Relaxed crystal structures

Sr2FeO4 (Cmce), relaxed in r2SCAN+U+rVV10:
{"group": "Cmce", "cell": {"a": 12.362, "b": 5.444, "c": 5.444}, "sites": [["Sr", "8d", 0.357, 0, 0], ["Fe", "4a", 0, 0, 0], ["O", "8f", 0, 0.2414, 0.2413], ["O", "8d", 0.1571, 0, 0]]}

SrFeO4 (I41/a), relaxed in r2SCAN+U+rVV10:
{"group": "I4_1/a", "origin": 2, "cell": {"a": 5.124, "c": 12.366}, "sites": [["Sr", "4b", 0, 0.25, 0.625], ["Fe", "4a", 0, 0.25, 0.125], ["O", "16f", 0.1027, 0.0043, 0.1986]]}

Sr3Fe3O8 (C2/m), relaxed in r2SCAN+U+rVV10:
{"group": "C2/m", "cell": {"a": 9.582, "b": 5.475, "c": 6.66, "beta": 89.77}, "sites": [["Sr", "2c", 0, 0, 0.5], ["Sr", "4i", 0.3312, 0, 0.1661], ["Fe", "2a", 0, 0, 0], ["Fe", "4i", 0.6759, 0, 0.3186], ["O", "8j", 0.0617, 0.261, 0.2007], ["O", "4i", 0.8213, 0, 0.1331], ["O", "4f", 0.25, 0.25, 0.5]]}

Sr3FeO5 (Immm), relaxed in r2SCAN+U+rVV10:
{"group": "Immm", "cell": {"a": 3.744, "b": 5.77, "c": 11.758}, "sites": [["Sr", "2c", 0.5, 0.5, 0], ["Sr", "4j", 0.5, 0, 0.2104], ["Fe", "2a", 0, 0, 0], ["O", "8l", 0, 0.242, 0.1216], ["O", "2b", 0.5, 0, 0]]}

Sr3TiO5 (Immm), no spin, relaxed in r2SCAN+U+rVV10:
{"group": "Immm", "cell": {"a": 3.801, "b": 5.827, "c": 11.77}, "sites": [["Sr", "2c", 0.5, 0.5, 0], ["Sr", "4j", 0.5, 0, 0.2135], ["Ti", "2a", 0, 0, 0], ["O", "8l", 0, 0.2391, 0.1222], ["O", "2b", 0.5, 0, 0]]}

Fe3O4 (Imma), relaxed in r2SCAN+U+rVV10:
{"group": "Imma", "cell": {"a": 5.963, "b": 5.899, "c": 8.482}, "sites": [["Fe", "4e", 0, 0.25, 0.1193], ["Fe", "4b", 0, 0, 0.5], ["Fe", "4d", 0.25, 0.25, 0.75], ["O", "8h", 0, -0.0141, 0.2484], ["O", "8i", 0.2541, 0.25, -0.0117]]}

Sr3Fe3O8 (Cm), relaxed in r2SCAN+U+rVV10:
{"group": "Cm", "cell": {"a": 9.576, "b": 5.479, "c": 6.665, "beta": 89.66}, "sites": [["Sr", "2a", 0, 0, 0.5], ["Sr", "2a", 0.3294, 0, 0.1601], ["Sr", "2a", 0.6675, 0, 0.8269], ["Fe", "2a", -0.0003, 0, 0.0047], ["Fe", "2a", 0.6748, 0, 0.3123], ["Fe", "2a", 0.3232, 0, 0.6751], ["O", "4b", 0.0578, 0.2579, 0.1963], ["O", "4b", 0.9345, 0.2651, 0.7934], ["O", "2a", 0.8168, 0, 0.1245], ["O", "2a", 0.174, 0, 0.8599], ["O", "4b", 0.251, 0.2451, 0.498]]}

Sr2FeO4 (P4/nmm), relaxed in r2SCAN+U+rVV10:
{"group": "P4/nmm", "origin": 2, "cell": {"a": 3.873, "c": 13.224}, "sites": [["Sr", "2c", 0.25, 0.25, 0.3951], ["Sr", "2c", 0.25, 0.25, 0.1138], ["Fe", "2c", 0.75, 0.75, 0.2754], ["O", "4f", 0.75, 0.25, 0.2541], ["O", "2c", 0.75, 0.75, 0.4186], ["O", "2a", 0.75, 0.25, 0]]}
